Relaxed surfaces of AuCoIr7 (P-3m1)

Miller indices refer to the conventional cell with roughly a = 2.7 Å, c = 40.1 Å. A slab's termination, or an adsorbate's site, needn't be the most stable one. Unless it was free, the lattice is the bulk crystal's, which may come from another functional.

A (0001) slab (2 Au, 2 Co and 14 Ir atoms), relaxed in r2SCAN:
18
Lattice="2.7209 0 0 -1.3605 2.3564 0 0 0 51.7427" pbc="T T F"
Au 0 1.571 7.168
Co 0 0 9.424
Ir 1.36 0.785 11.434
Ir 0 1.571 13.686
Ir 0 0 15.895
Ir 1.36 0.785 18.11
Ir 0 1.571 20.328
Ir 0 0 22.546
Ir 1.36 0.785 24.763
Ir 0 1.571 26.98
Ir 0 0 29.197
Ir 1.36 0.785 31.415
Ir 0 1.571 33.632
Ir 0 0 35.847
Ir 1.36 0.785 38.057
Ir 0 1.571 40.309
Co 0 0 42.319
Au 1.36 0.785 44.575

A (10-16) slab (10 Au, 10 Co and 70 Ir atoms), relaxed in r2SCAN:
90
Lattice="2.7209 0 0 0 42.4973 0 0 0 23.3645" pbc="T T F"
Au 1.36 36.796 6.948
Au 0 39.641 6.901
Ir 0 1.699 7.304
Ir 1.36 4.028 7.278
Ir 0 6.375 7.279
Ir 1.36 8.729 7.28
Ir 0 11.073 7.285
Ir 1.36 13.422 7.29
Ir 0 15.77 7.293
Ir 1.36 18.116 7.299
Ir 0 20.466 7.302
Ir 1.36 22.81 7.308
Ir 0 25.161 7.316
Ir 1.36 27.51 7.333
Ir 0 29.831 7.351
Ir 1.36 32.16 7.397
Co 1.36 41.897 7.412
Co 0 34.299 7.479
Au 1.36 38.838 9.306
Ir 1.36 0.859 9.44
Ir 0 7.94 9.449
Au 0 36.126 9.382
Co 0 41.187 9.436
Ir 0 3.253 9.453
Ir 1.36 5.599 9.453
Ir 1.36 10.288 9.456
Ir 0 12.636 9.46
Ir 1.36 14.983 9.464
Ir 0 17.329 9.469
Ir 1.36 19.678 9.471
Ir 0 22.028 9.481
Ir 1.36 24.375 9.482
Ir 0 26.72 9.49
Ir 1.36 29.08 9.51
Co 1.36 33.658 9.485
Ir 0 31.487 9.576
Ir 0 0.067 11.639
Co 1.36 40.381 11.592
Ir 1.36 2.462 11.662
Ir 0 4.799 11.656
Ir 1.36 7.151 11.668
Ir 0 9.501 11.671
Ir 1.36 11.848 11.675
Ir 0 14.194 11.68
Ir 1.36 16.545 11.683
Ir 0 18.891 11.688
Ir 1.36 21.239 11.692
Ir 0 23.588 11.695
Ir 1.36 25.941 11.708
Ir 0 28.277 11.702
Ir 1.36 30.671 11.725
Au 1.36 35.215 11.705
Au 0 38.014 11.663
Co 0 32.85 11.783
Ir 1.36 41.751 13.789
Ir 0 1.661 13.854
Ir 1.36 4.02 13.873
Ir 0 6.365 13.881
Ir 1.36 8.712 13.882
Ir 0 11.062 13.891
Ir 1.36 13.41 13.893
Ir 0 15.757 13.899
Ir 1.36 18.103 13.902
Ir 0 20.452 13.907
Ir 1.36 22.799 13.914
Ir 0 25.141 13.911
Ir 1.36 27.487 13.91
Ir 0 29.881 13.924
Co 1.36 32.052 13.928
Co 0 39.58 13.879
Au 1.36 37.109 13.987
Au 0 34.402 14.069
Co 1.36 38.94 15.888
Ir 1.36 0.91 16.014
Ir 0 3.232 16.031
Ir 1.36 5.579 16.048
Co 0 31.338 15.954
Ir 0 41.08 15.968
Ir 0 7.93 16.055
Ir 1.36 10.274 16.061
Ir 0 12.624 16.063
Ir 1.36 14.97 16.069
Ir 0 17.318 16.072
Ir 1.36 19.666 16.077
Ir 0 22.01 16.082
Ir 1.36 24.363 16.085
Ir 0 26.71 16.085
Ir 1.36 29.037 16.061
Au 0 36.456 16.426
Au 1.36 33.592 16.469

A (10-13) slab (10 Au, 10 Co and 70 Ir atoms), relaxed in r2SCAN:
90
Lattice="2.7209 0 0 1.3605 40.6952 0 0 0 27.8757" pbc="T T F"
Ir 2.722 31.264 7.363
Ir 1.362 29.052 7.692
Au 2.725 37.273 7.952
Ir 2.722 26.77 8.06
Ir 1.361 24.465 8.43
Ir 2.721 22.175 8.806
Co 1.364 35.375 9.139
Ir 1.361 19.867 9.173
Ir 2.723 33.265 9.155
Ir 2.721 17.563 9.538
Ir 1.361 30.983 9.578
Ir 1.359 3.968 9.655
Ir 1.36 15.255 9.907
Au 2.719 40.326 9.928
Ir 2.722 28.655 9.977
Co 2.72 1.867 10.118
Ir 2.721 12.942 10.28
Ir 1.361 26.367 10.328
Au 1.366 37.739 10.447
Ir 1.36 10.631 10.653
Ir 2.722 24.064 10.701
Ir 2.72 8.311 11.032
Ir 1.361 21.753 11.074
Co 2.724 35.118 11.162
Ir 1.359 6.009 11.346
Ir 2.721 19.45 11.445
Ir 1.362 32.966 11.45
Ir 1.36 17.144 11.808
Ir 2.719 3.655 11.873
Ir 2.722 30.591 11.872
Co 1.359 1.484 12.238
Ir 2.721 14.836 12.175
Ir 1.361 28.271 12.268
Ir 1.36 12.528 12.547
Au 1.357 39.85 12.507
Ir 2.722 25.956 12.636
Ir 2.72 10.207 12.922
Au 2.726 37.125 12.9
Ir 1.361 23.66 13.017
Ir 1.36 7.886 13.295
Ir 2.721 21.352 13.386
Co 1.363 34.734 13.363
Ir 2.72 5.605 13.696
Ir 2.723 32.571 13.746
Ir 1.361 19.046 13.753
Ir 1.359 3.213 14.13
Ir 2.721 16.739 14.121
Ir 1.361 30.179 14.18
Co 2.718 1.05 14.514
Ir 1.36 14.432 14.488
Ir 2.722 27.898 14.58
Ir 2.72 12.124 14.857
Ir 1.361 25.577 14.952
Au 2.716 39.354 14.98
Ir 1.36 9.828 15.238
Ir 2.721 23.256 15.327
Au 1.364 36.629 15.372
Ir 2.72 7.513 15.606
Co 2.722 34.3 15.639
Ir 1.361 20.948 15.699
Ir 1.359 5.193 16.003
Ir 1.363 32.129 16.002
Ir 2.721 18.64 16.066
Ir 2.72 2.818 16.426
Ir 1.36 16.335 16.429
Ir 2.722 29.775 16.529
Co 1.358 0.667 16.716
Ir 2.72 14.031 16.8
Ir 1.361 27.473 16.843
Ir 1.36 11.721 17.174
Ir 2.722 25.153 17.221
Au 1.355 38.739 17.433
Ir 2.72 9.417 17.546
Ir 1.361 22.842 17.594
Co 1.362 33.916 17.76
Ir 1.359 7.13 17.898
Ir 2.721 20.529 17.967
Au 2.723 36.152 17.951
Ir 2.722 31.815 18.22
Ir 2.72 4.802 18.297
Ir 1.36 18.221 18.336
Co 2.718 0.41 18.738
Ir 1.359 2.52 18.721
Ir 2.721 15.917 18.701
Ir 1.36 13.61 19.069
Ir 2.72 11.32 19.444
Ir 1.36 9.016 19.815
Au 2.717 39.21 19.927
Ir 2.72 6.733 20.183
Ir 1.359 4.521 20.512

A (10-12) slab (10 Au, 10 Co and 70 Ir atoms), relaxed in r2SCAN:
90
Lattice="2.7209 0 0 0 40.3526 0 0 0 26.0126" pbc="T T F"
Au 0 38.248 7.039
Ir 0 9.872 7.36
Ir 1.36 18.746 7.566
Ir 1.36 7.682 7.823
Ir 0 27.642 7.784
Ir 0 16.558 8.03
Ir 1.36 25.45 8.239
Co 1.36 36.383 8.281
Ir 0 5.439 8.357
Ir 1.36 14.291 8.547
Ir 0 34.3 8.555
Ir 0 23.179 8.752
Au 0 1.023 8.889
Co 1.36 3.271 8.943
Ir 0 12.01 8.967
Ir 1.36 32.035 9.002
Ir 1.36 20.895 9.175
Ir 0 29.786 9.392
Au 1.36 38.814 9.509
Ir 1.36 9.745 9.595
Ir 0 18.628 9.799
Ir 1.36 27.512 10.014
Ir 0 7.423 10.129
Ir 1.36 16.291 10.331
Co 0 36.265 10.32
Ir 0 25.175 10.536
Ir 1.36 5.103 10.622
Ir 0 14.01 10.832
Ir 1.36 34.161 10.813
Ir 1.36 22.897 11.038
Co 0 2.975 11.073
Ir 1.36 11.739 11.336
Ir 0 31.801 11.273
Au 1.36 0.677 11.5
Ir 0 20.627 11.541
Ir 1.36 29.517 11.753
Ir 0 9.43 11.905
Au 0 38.363 12
Ir 1.36 18.329 12.112
Ir 0 27.22 12.321
Ir 1.36 7.155 12.442
Co 1.36 36.046 12.601
Ir 0 16.055 12.656
Ir 0 4.8 12.923
Ir 1.36 24.946 12.863
Ir 1.36 13.756 13.15
Ir 0 33.903 13.089
Co 1.36 2.657 13.411
Ir 0 22.647 13.356
Ir 1.36 31.548 13.57
Ir 0 11.483 13.691
Ir 1.36 20.373 13.9
Au 0 0.339 14.011
Ir 0 29.273 14.107
Ir 1.36 9.185 14.26
Ir 0 18.076 14.471
Au 1.36 38.026 14.511
Ir 0 6.902 14.74
Ir 1.36 26.964 14.676
Co 0 35.728 14.939
Ir 1.36 15.806 14.975
Ir 1.36 4.541 15.199
Ir 0 24.693 15.181
Ir 1.36 33.599 15.391
Ir 0 13.528 15.477
Co 0 2.438 15.692
Ir 1.36 22.412 15.682
Ir 0 31.279 15.884
Ir 1.36 11.19 15.999
Ir 0 20.075 16.214
Ir 1.36 28.958 16.418
Au 1.36 40.242 16.502
Ir 0 8.917 16.621
Ir 1.36 17.807 16.838
Ir 1.36 6.668 17.01
Ir 0 26.693 17.045
Co 1.36 35.432 17.069
Au 0 37.68 17.122
Ir 0 15.524 17.261
Ir 0 4.403 17.457
Ir 1.36 24.412 17.466
Co 1.36 2.32 17.732
Ir 0 33.264 17.655
Ir 1.36 13.253 17.774
Ir 0 22.145 17.983
Ir 0 11.061 18.228
Ir 1.36 31.021 18.189
Ir 1.36 19.957 18.446
Ir 0 28.831 18.653
Au 0 0.453 18.972

A (10-12) slab (10 Au, 10 Co and 70 Ir atoms, net moment 0.2 μB), relaxed in r2SCAN with the first 56 atoms held:
90
Lattice="2.7209 0 0 0 40.3526 0 0 0 30.4756" pbc="T T F"
Ir 1.36 22.38 11.585
Ir 0 31.275 11.841
Ir 1.36 11.182 11.85
Au 1.36 0.125 12.132
Ir 0 20.085 12.106
Ir 0 8.887 12.371
Ir 1.36 28.989 12.363
Ir 1.36 17.791 12.628
Au 0 37.751 12.602
Ir 1.36 6.601 12.893
Ir 0 26.694 12.884
Ir 0 15.496 13.149
Co 1.36 35.427 13.12
Ir 0 4.272 13.41
Ir 1.36 24.4 13.405
Ir 1.36 13.2 13.669
Ir 0 33.329 13.664
Ir 0 22.105 13.926
Co 1.36 2.173 13.955
Ir 0 10.906 14.191
Ir 1.36 31 14.181
Ir 1.36 19.81 14.447
Au 0 40.203 14.472
Ir 1.36 8.612 14.712
Ir 0 28.713 14.703
Au 1.36 37.475 14.942
Ir 0 17.516 14.968
Ir 0 6.326 15.234
Ir 1.36 26.419 15.224
Ir 1.36 15.221 15.489
Co 0 35.152 15.46
Ir 0 24.125 15.745
Ir 1.36 3.997 15.751
Ir 0 12.925 16.01
Ir 1.36 33.053 16.004
Co 0 1.898 16.295
Ir 1.36 21.829 16.266
Ir 1.36 10.631 16.531
Ir 0 30.724 16.521
Ir 0 19.534 16.787
Au 1.36 39.927 16.812
Ir 1.36 28.438 17.043
Ir 0 8.337 17.052
Ir 1.36 17.241 17.308
Au 0 37.2 17.283
Ir 1.36 6.051 17.574
Ir 0 26.144 17.564
Ir 0 14.946 17.829
Co 1.36 34.877 17.8
Ir 0 3.722 18.091
Ir 1.36 23.85 18.085
Ir 0 32.778 18.344
Ir 1.36 12.65 18.35
Co 1.36 1.623 18.635
Ir 0 21.554 18.606
Ir 0 10.356 18.871
Ir 0 31.668 7.307
Ir 1.36 29.478 7.764
Ir 0 27.215 8.273
Ir 1.36 24.929 8.785
Co 1.36 35.859 8.914
Ir 0 33.796 9.022
Ir 0 22.655 9.302
Ir 1.36 31.535 9.527
Ir 1.36 20.363 9.819
Ir 0 29.223 10.062
Au 1.36 38.118 10.131
Ir 0 18.071 10.339
Ir 1.36 26.95 10.561
Ir 1.36 15.78 10.86
Co 0 35.707 10.888
Ir 0 24.666 11.073
Ir 1.36 33.586 11.343
Ir 0 13.485 11.379
Ir 1.36 19.253 19.079
Au 0 39.632 19.251
Ir 1.36 8.083 19.375
Ir 0 16.961 19.595
Au 1.36 37.028 19.788
Ir 0 5.802 19.887
Ir 1.36 14.672 20.117
Ir 1.36 3.476 20.376
Ir 0 12.386 20.635
Co 0 1.384 20.919
Ir 1.36 10.108 21.154
Ir 0 7.837 21.658
Au 1.36 39.369 21.746
Ir 1.36 5.596 22.169
Ir 0 3.354 22.653
Co 1.36 1.292 22.917

A (10-11) slab (10 Au, 10 Co and 70 Ir atoms), relaxed in r2SCAN:
90
Lattice="2.7209 0 0 1.3605 40.1457 0 0 0 25.9446" pbc="T T F"
Au 1.356 38.145 7.05
Ir 1.346 7.658 7.429
Ir 2.722 23.165 7.419
Ir 1.354 14.291 7.742
Ir 2.725 29.81 7.774
Ir 2.703 5.518 8.038
Ir 1.361 21.01 8.013
Ir 2.714 12.128 8.338
Ir 1.365 27.645 8.351
Co 2.7 36.32 8.36
Co 1.41 3.397 8.741
Ir 2.719 18.772 8.659
Au 0.044 1.146 8.762
Ir 1.375 34.237 8.781
Ir 1.35 9.903 8.884
Ir 2.725 25.412 8.889
Ir 1.358 16.526 9.214
Ir 2.726 32.03 9.209
Au 2.727 38.776 9.506
Ir 2.711 7.667 9.662
Ir 1.362 23.173 9.652
Ir 2.716 14.291 9.975
Ir 1.365 29.797 10.005
Ir 1.351 5.328 10.327
Ir 2.721 20.88 10.326
Co 1.36 36.316 10.406
Ir 1.354 11.997 10.651
Ir 2.725 27.511 10.662
Co 2.723 3.238 10.901
Ir 1.359 18.637 10.959
Ir 2.731 34.235 11.042
Ir 2.712 9.759 11.26
Ir 1.365 25.278 11.268
Au 1.37 0.96 11.391
Ir 2.718 16.404 11.594
Ir 1.369 31.934 11.607
Ir 1.351 7.515 11.984
Ir 2.723 23.031 11.98
Au 1.367 38.486 12.02
Ir 1.356 14.151 12.309
Ir 2.726 29.679 12.319
Ir 2.712 5.199 12.627
Ir 1.361 20.786 12.656
Co 2.739 36.233 12.741
Ir 2.715 11.899 12.969
Ir 1.366 27.418 12.975
Co 1.342 3.084 13.202
Ir 2.72 18.53 13.288
Ir 1.369 34.118 13.318
Ir 1.355 9.638 13.625
Ir 2.726 25.166 13.636
Au 2.714 0.831 13.924
Ir 1.359 16.286 13.964
Ir 2.73 31.802 13.96
Ir 2.712 7.383 14.337
Ir 1.363 22.913 14.351
Au 2.711 38.357 14.552
Ir 2.717 14.039 14.677
Ir 1.369 29.558 14.684
Ir 1.35 5.082 14.903
Ir 2.722 20.68 14.986
Co 1.359 36.08 15.043
Ir 1.356 11.806 15.283
Ir 2.728 27.32 15.293
Co 2.722 3.002 15.538
Ir 1.36 18.436 15.619
Ir 2.731 33.989 15.618
Ir 2.717 9.52 15.939
Ir 1.365 25.026 15.969
Ir 2.719 16.144 16.293
Ir 1.371 31.65 16.283
Au 1.354 0.541 16.438
Ir 1.355 7.287 16.735
Ir 2.723 22.791 16.73
Ir 1.357 13.905 17.056
Ir 2.731 29.414 17.061
Ir 2.707 5.08 17.164
Co 2.671 35.92 17.203
Au 1.316 38.171 17.183
Ir 1.362 20.545 17.285
Co 1.382 2.996 17.585
Ir 2.717 11.672 17.593
Ir 1.367 27.189 17.606
Ir 2.721 18.307 17.931
Ir 1.378 33.799 17.906
Ir 1.356 9.506 18.17
Ir 2.727 25.026 18.203
Ir 1.36 16.152 18.526
Ir 2.736 31.659 18.516
Au 2.725 1.17 18.895

A (01-11) slab (10 Au, 10 Co and 70 Ir atoms), relaxed in r2SCAN:
90
Lattice="2.7209 0 0 -1.3605 40.1457 0 0 0 29.0811" pbc="T T F"
Ir 0.002 32.161 7.456
Ir 0 25.584 7.792
Co 1.368 36.485 8.219
Ir 1.362 30.088 8.283
Ir 1.361 23.496 8.599
Ir 0.007 34.509 8.757
Au 1.324 38.912 8.936
Ir 0.001 27.939 9.04
Ir 0 21.346 9.458
Ir 1.366 32.389 9.684
Ir 1.361 25.793 10.022
Au 0.028 1.32 10.168
Co -0.005 36.743 10.194
Ir 1.36 19.176 10.332
Ir 0.001 30.206 10.594
Ir 1.361 12.446 10.739
Ir 0 23.604 10.917
Ir 1.359 5.909 11.109
Ir 1.365 34.744 11.08
Ir -0.001 17.014 11.203
Ir 1.361 28.055 11.424
Au -0.029 39.102 11.484
Ir -0.001 10.359 11.556
Ir 1.361 21.451 11.759
Co 0.029 3.93 11.917
Ir 1.358 14.836 11.973
Ir 0.003 32.546 12.012
Ir 1.37 8.21 12.35
Ir 0.001 25.898 12.356
Co 1.302 36.918 12.448
Au 1.391 1.743 12.62
Ir 0 19.28 12.633
Ir 1.361 30.366 12.901
Ir 0.001 12.676 12.959
Ir 1.361 23.73 13.246
Ir -0.003 6.002 13.358
Ir 0 34.881 13.412
Ir 1.36 17.1 13.506
Ir 0 28.188 13.783
Ir 1.362 10.454 13.862
Au 1.361 39.229 13.962
Ir 0 21.561 14.103
Co 1.333 3.966 14.232
Ir -0.001 14.941 14.357
Ir 1.363 32.664 14.353
Ir -0.003 8.311 14.728
Ir 1.361 26.034 14.722
Co 0.027 37.009 14.851
Ir 1.36 19.415 14.976
Au -0.001 1.745 15.123
Ir -0.002 30.521 15.218
Ir 1.36 12.787 15.296
Ir 0.001 23.876 15.572
Ir 1.36 6.095 15.669
Ir 1.364 34.972 15.724
Ir 0 17.246 15.833
Ir 1.36 28.299 16.12
Ir -0.001 10.61 16.179
Ir 1.36 21.696 16.446
Au -0.03 39.231 16.466
Co 0.059 4.058 16.636
Ir 1.359 15.078 16.723
Ir -0.009 32.765 16.731
Ir 1.357 8.43 17.069
Ir 0.003 26.14 17.107
Co 1.332 37.043 17.167
Ir -0.001 19.524 17.319
Ir 1.362 30.616 17.524
Au 1.389 1.874 17.6
Ir -0.001 12.921 17.656
Ir 1.361 23.961 17.876
Ir -0.004 6.233 18.002
Ir 0.001 35.064 17.973
Ir 1.36 17.372 18.162
Ir 0 28.529 18.341
Ir 1.36 10.77 18.486
Ir 0 21.799 18.747
Co 1.366 4.235 18.889
Au 1.333 39.66 18.916
Ir -0.001 15.183 19.058
Ir -0.005 8.588 19.397
Ir 1.361 19.63 19.621
Ir 1.359 13.038 20.039
Au 0.037 2.067 20.148
Ir 1.354 6.468 20.325
Ir 0 17.48 20.48
Ir -0.002 10.889 20.797
Co -0.008 4.493 20.864
Ir 1.36 15.393 21.287
Ir 1.359 8.817 21.625

A (10-10) slab (10 Au, 10 Co and 70 Ir atoms), relaxed in r2SCAN:
90
Lattice="2.7209 0 0 0 40.0765 0 0 0 25.3165" pbc="T T F"
Au 0 38.212 6.815
Ir 0 32.017 7.108
Ir 0 25.378 7.218
Ir 0 18.734 7.345
Ir 0 12.095 7.474
Ir 0 5.468 7.652
Ir 1.36 29.899 7.849
Ir 1.36 23.261 7.962
Ir 1.36 16.62 8.09
Ir 1.36 9.981 8.211
Co 1.36 36.416 8.166
Au 0 1.24 8.317
Co 1.36 3.483 8.496
Ir 0 27.714 8.523
Ir 0 34.332 8.498
Ir 0 21.077 8.648
Ir 0 14.434 8.772
Ir 0 7.797 8.929
Ir 1.36 32.152 9.329
Au 1.36 38.89 9.262
Ir 1.36 25.525 9.445
Ir 1.36 18.889 9.571
Ir 1.36 12.247 9.702
Ir 1.36 5.591 9.878
Ir 0 29.929 10.16
Co 0 36.547 10.213
Ir 0 23.294 10.277
Ir 0 16.655 10.402
Ir 0 10.007 10.519
Co 0 3.56 10.664
Ir 1.36 34.461 10.804
Ir 1.36 27.748 10.913
Au 1.36 1.29 10.977
Ir 1.36 21.112 11.037
Ir 1.36 14.472 11.163
Ir 1.36 7.851 11.315
Ir 0 32.21 11.655
Ir 0 25.563 11.781
Au 0 38.798 11.787
Ir 0 18.927 11.907
Ir 0 12.286 12.037
Ir 0 5.607 12.187
Ir 1.36 30.001 12.47
Co 1.36 36.541 12.466
Ir 1.36 23.358 12.595
Ir 1.36 16.72 12.721
Co 1.36 3.537 12.85
Ir 1.36 10.077 12.847
Ir 0 34.471 13.129
Ir 0 27.792 13.28
Ir 0 21.151 13.409
Au 0 1.28 13.529
Ir 0 14.515 13.536
Ir 0 7.868 13.661
Ir 1.36 32.227 14.001
Ir 1.36 25.606 14.153
Ir 1.36 18.966 14.28
Au 1.36 38.788 14.338
Ir 1.36 12.33 14.404
Ir 1.36 5.617 14.512
Co 0 36.517 14.652
Ir 0 30.071 14.797
Ir 0 23.423 14.914
Ir 0 16.784 15.039
Co 0 3.531 15.103
Ir 0 10.149 15.156
Ir 1.36 34.487 15.439
Ir 1.36 27.83 15.614
Ir 1.36 21.189 15.745
Ir 1.36 14.553 15.872
Ir 1.36 7.926 15.987
Au 1.36 1.188 16.054
Ir 0 32.281 16.387
Ir 0 25.643 16.544
Ir 0 19.001 16.668
Ir 0 5.746 16.818
Ir 0 12.364 16.793
Co 1.36 36.595 16.82
Au 0 38.838 16.997
Co 1.36 3.662 17.15
Ir 1.36 30.096 17.105
Ir 1.36 23.458 17.226
Ir 1.36 16.817 17.354
Ir 1.36 10.179 17.467
Ir 0 34.609 17.664
Ir 0 27.983 17.843
Ir 0 21.344 17.971
Ir 0 14.7 18.098
Ir 0 8.061 18.209
Au 0 1.866 18.501
